Relaxed structures from a DFT study of these cases:
- bulk tetragonal (P4mm) BaTiO3; stress-free
- bulk cubic perovskite SrRuO3; stress-free
- a shorted capacitor of tetragonal (P4mm) BaTiO3 (001) between SrO-ended SrRuO3(001) electrodes; 9 cation planes thick, ending in TiO2, cubic perovskite SrRuO3 strained to fit the film, abrupt single-domain model

They can include metastable forms, forms that only their symmetry keeps from distorting, and reference structures, such as a clean host or a free molecule. Many lattices were held, and may come from another functional. Learned potentials proposed many of the starting structures, and made any amorphous part.

A periodic stack of film and electrode (4 Ba, 24 O, 3 Ru, 4 Sr and 5 Ti atoms), relaxed in r2SCAN+rVV10 with its third lattice vector free:
40
Lattice="3.9652 0 0 0 3.9652 0 0 0 31.5158" pbc="T T T"
Ba 0 0 0.001
O 1.983 0 1.992
O 0 1.983 1.992
Ti 1.983 1.983 2.001
Ba 0 0 3.995
O 1.983 1.983 3.988
O 1.983 0 5.991
O 0 1.983 5.991
Ti 1.983 1.983 6
Ba 0 0 7.992
O 1.983 1.983 7.986
O 1.983 0 9.99
O 0 1.983 9.99
Ti 1.983 1.983 9.998
Ba 0 0 11.988
O 1.983 1.983 11.978
O 1.983 0 14.009
O 0 1.983 14.009
Ti 1.983 1.983 13.992
Sr 0 0 15.899
O 1.983 1.983 15.888
O 1.983 0 17.845
O 0 1.983 17.845
Ru 1.983 1.983 17.85
Sr 0 0 19.809
O 1.983 1.983 19.813
O 1.983 0 21.752
O 0 1.983 21.752
Ru 1.983 1.983 21.753
Sr 0 0 23.7
O 1.983 1.983 23.691
O 1.983 0 25.654
O 0 1.983 25.654
Ru 1.983 1.983 25.657
Sr 0 0 27.614
O 1.983 1.983 27.611
O 1.983 0 29.489
O 0 1.983 29.489
Ti 1.983 1.983 29.521
O 1.983 1.983 31.512
